Relaxed surfaces of Ni3B4 (Immm)

Miller indices refer to the conventional cell with roughly a = 2.9 Å, b = 12.7 Å, c = 3.0 Å. A slab's termination, or an adsorbate's site, needn't be the most stable one. Unless it was free, the lattice is the bulk crystal's, which may come from another functional.

A (121) slab (24 B and 18 Ni atoms), relaxed in PBEsol:
42
Lattice="4.1631 0 0 -0.0621 6.5793 0 0 0 24.6895" pbc="T T F"
B 4.083 2.353 7.052
B 1.019 6.022 7.242
B 0.997 1.081 7.286
Ni 2.132 2.797 7.287
Ni 3.124 0.34 7.548
B 2.101 4.795 7.635
Ni -0.008 4.265 7.687
B 2.076 1.64 8.892
B 3.102 5.42 9.06
Ni 0.069 2.181 9.191
Ni 1.03 6.275 9.468
Ni 2.109 3.675 9.636
B 3.16 0.443 9.666
B 0.028 4.196 9.777
B 0.058 1.021 10.955
Ni 2.134 1.57 11.099
B 1.076 4.782 11.087
Ni 3.149 5.602 11.359
Ni 0.06 3.021 11.601
B 1.084 6.381 11.657
B 2.146 3.54 11.763
B 2.203 0.407 12.927
B 3.203 4.146 13.033
Ni 0.127 0.927 13.088
Ni 1.138 4.924 13.331
Ni 2.215 2.378 13.591
B 3.211 5.745 13.603
B 0.129 2.926 13.734
B 0.096 6.331 14.913
B 1.189 3.504 15.023
Ni 2.241 0.272 15.053
Ni 3.258 4.252 15.221
Ni 0.118 1.766 15.498
B 1.185 5.107 15.63
B 2.273 2.308 15.798
Ni 0.132 6.262 17.002
Ni 1.225 3.607 17.142
B 2.187 5.732 17.055
Ni 2.217 1.151 17.402
B 3.352 2.866 17.403
B 3.268 4.505 17.447
B 0.267 1.595 17.638

A (150) slab (24 B and 18 Ni atoms), relaxed in PBEsol:
42
Lattice="2.9874 0 0 -1.4937 9.5657 0 0 0 24.264" pbc="T T F"
B 1.494 4.49 7.134
B 0 8.11 7.119
B 0 5.108 7.282
B 1.494 8.81 7.344
Ni 1.494 0.563 7.456
Ni 1.494 6.679 7.517
Ni 0 3.077 7.648
B 1.494 2.096 8.771
B 0 6.036 8.941
Ni 0 8.096 9.239
Ni 0 0.674 9.432
Ni 1.494 4.49 9.372
B 0 2.742 9.614
B 1.494 6.675 9.698
B 0 9.492 10.742
B 0 3.845 10.874
Ni 0 5.935 11.073
Ni 1.494 2.214 11.22
Ni 1.494 8.013 11.317
B 0 0.544 11.484
B 1.494 4.468 11.607
B 0 7.295 12.657
B 0 1.653 12.78
Ni 0 3.75 12.947
Ni 0 9.549 13.045
Ni 1.494 5.828 13.191
B 1.494 7.918 13.39
B 1.494 2.271 13.522
B 0 5.088 14.566
B 1.494 9.021 14.65
Ni 0 1.523 14.832
Ni 0 7.273 14.892
Ni 1.494 3.667 15.025
B 1.494 5.727 15.323
B 1.494 0.101 15.493
Ni 1.494 8.686 16.616
Ni 0 5.084 16.747
Ni 1.494 1.635 16.808
B 0 2.953 16.92
B 1.494 6.655 16.982
B 1.494 3.653 17.145
B 0 7.273 17.13

A (101) slab (40 B and 30 Ni atoms), relaxed in PBEsol with the first 20 atoms held:
70
Lattice="4.1631 0 0 0 12.4833 0 0 0 24.3831" pbc="T T F"
Ni 1.196 0 11.151
B 3.278 0.841 11.151
B 1.196 5.401 11.151
Ni 3.278 6.242 11.151
B 1.196 7.083 11.151
B 3.278 11.642 11.151
B 0.186 1.792 12.192
Ni 2.268 2.354 12.192
Ni 0.186 3.887 12.192
B 2.268 4.449 12.192
B 2.268 8.034 12.192
Ni 0.186 8.596 12.192
Ni 2.268 10.129 12.192
B 0.186 10.691 12.192
Ni 3.34 0 13.232
B 1.258 0.841 13.232
B 3.34 5.401 13.232
Ni 1.258 6.242 13.232
B 3.34 7.083 13.232
B 1.258 11.642 13.232
B 1.057 5.422 7.094
B 1.057 7.061 7.094
Ni 3.075 6.242 7.269
B 2.175 4.361 7.817
B 2.175 8.122 7.817
B 0.03 1.892 8.089
Ni 2.244 2.369 8.134
Ni 0.068 3.89 8.061
Ni 0.068 8.593 8.061
Ni 2.244 10.114 8.134
B 0.03 10.592 8.089
B 1.127 0.848 8.894
B 1.127 11.635 8.894
Ni 3.258 0 8.962
B 3.179 5.376 9.1
B 3.179 7.107 9.1
Ni 1.1 6.242 9.185
B 2.207 1.739 10.06
Ni 2.209 3.89 10.135
B 0.124 4.429 10.12
B 0.124 8.054 10.12
Ni 2.209 8.593 10.135
B 2.207 10.745 10.06
Ni 0.163 2.354 10.169
Ni 0.163 10.129 10.169
Ni 0.245 2.351 14.248
Ni 2.291 3.888 14.214
Ni 2.291 8.596 14.214
Ni 0.245 10.132 14.248
B 2.33 1.813 14.264
B 0.247 4.503 14.323
B 0.247 7.98 14.323
B 2.33 10.67 14.264
Ni 1.355 0 15.198
B 3.438 0.865 15.283
B 3.438 11.618 15.283
Ni 3.359 6.242 15.421
B 1.327 5.394 15.489
B 1.327 7.09 15.489
Ni 0.21 3.873 16.249
Ni 0.21 8.611 16.249
Ni 2.386 2.351 16.322
B 2.424 4.35 16.294
B 2.424 8.133 16.294
Ni 2.386 10.132 16.322
B 0.28 1.88 16.566
B 0.28 10.603 16.566
Ni 3.543 0 17.114
B 1.397 0.819 17.29
B 1.397 11.664 17.29

A (010) slab (24 B and 18 Ni atoms), relaxed in PBEsol:
42
Lattice="2.9874 0 0 0 5.799 0 0 0 32.7049" pbc="T T F"
Ni 0 1.448 7.468
B 1.494 0.128 7.88
B 1.494 2.768 7.883
B 0 3.031 8.66
B 0 5.664 8.659
Ni 1.494 4.348 9.242
Ni 1.494 1.446 9.476
Ni 0 2.955 10.863
Ni 0 5.738 10.865
B 1.494 1.445 11.449
B 1.494 4.348 11.425
B 0 1.446 12.363
B 0 4.349 12.408
Ni 1.494 0.008 13.242
Ni 1.494 2.889 13.216
B 0 1.453 14.065
B 0 4.346 14.08
B 1.494 1.453 15.018
B 1.494 4.346 15.028
Ni 0 0.004 15.586
Ni 0 2.896 15.587
Ni 1.494 1.453 17.118
Ni 1.494 4.346 17.119
B 0 0.003 17.677
B 0 2.897 17.687
B 1.494 0.003 18.625
B 1.494 2.896 18.64
Ni 0 1.46 19.489
Ni 0 4.341 19.463
B 1.494 0.001 20.297
B 1.494 2.903 20.341
B 0 0.001 21.28
B 0 2.904 21.256
Ni 1.494 1.394 21.842
Ni 1.494 4.41 21.84
Ni 0 2.903 23.229
Ni 0 0.001 23.463
B 1.494 1.318 24.045
B 1.494 4.484 24.046
B 0 1.582 24.822
B 0 4.221 24.825
Ni 1.494 2.902 25.237

A (101) slab (40 B and 30 Ni atoms), relaxed in PBEsol:
70
Lattice="4.1631 0 0 0 12.4833 0 0 0 24.3831" pbc="T T F"
B 3.981 8.109 7.133
B 1.899 10.616 7.133
Ni 1.973 8.635 7.208
Ni 4.054 10.09 7.208
B 0.928 6.946 7.638
B 3.01 11.779 7.638
B 3.176 0.843 8.098
B 1.095 5.399 8.098
Ni 3.053 6.387 8.123
Ni 0.971 12.338 8.123
B 0.111 1.854 8.863
B 2.192 4.388 8.863
Ni 2.224 2.347 9.093
Ni 0.143 3.895 9.093
B 2.139 8.027 9.086
B 0.057 10.698 9.086
Ni 0.148 8.592 9.209
Ni 2.229 10.133 9.209
B 1.131 0.852 10.004
B 3.212 5.389 10.004
Ni 1.138 6.265 10.159
B 3.211 7.096 10.152
B 1.13 11.629 10.152
Ni 3.219 12.46 10.159
B 2.211 1.789 11.093
Ni 0.136 2.335 11.081
Ni 2.218 3.907 11.081
B 0.13 4.453 11.093
B 0.116 8.03 11.213
Ni 2.212 8.593 11.245
Ni 0.131 10.132 11.245
B 2.198 10.695 11.213
B 3.284 0.842 12.148
B 1.203 5.4 12.148
Ni 1.196 0 12.192
Ni 3.278 6.242 12.192
B 1.19 7.084 12.235
B 3.271 11.641 12.235
Ni 2.262 2.351 13.139
Ni 0.18 3.89 13.139
B 0.195 1.788 13.17
B 2.276 4.454 13.17
B 2.262 8.03 13.29
Ni 0.174 8.576 13.302
Ni 2.256 10.149 13.302
B 0.181 10.695 13.29
Ni 3.336 0.023 14.224
B 1.262 0.854 14.232
B 3.344 5.387 14.232
Ni 1.255 6.219 14.224
B 3.343 7.094 14.379
B 1.262 11.631 14.379
Ni 0.163 2.35 15.174
Ni 2.245 3.892 15.174
B 2.335 1.785 15.297
B 0.253 4.456 15.297
Ni 2.249 8.588 15.29
Ni 0.168 10.137 15.29
B 0.2 8.096 15.52
B 2.281 10.629 15.52
Ni 1.421 0.145 16.26
Ni 3.503 6.097 16.26
B 1.297 7.085 16.285
B 3.379 11.64 16.285
B 3.546 0.704 16.745
B 1.464 5.538 16.745
B 0.493 1.868 17.25
Ni 2.501 2.393 17.175
Ni 0.42 3.848 17.175
B 2.574 4.374 17.25
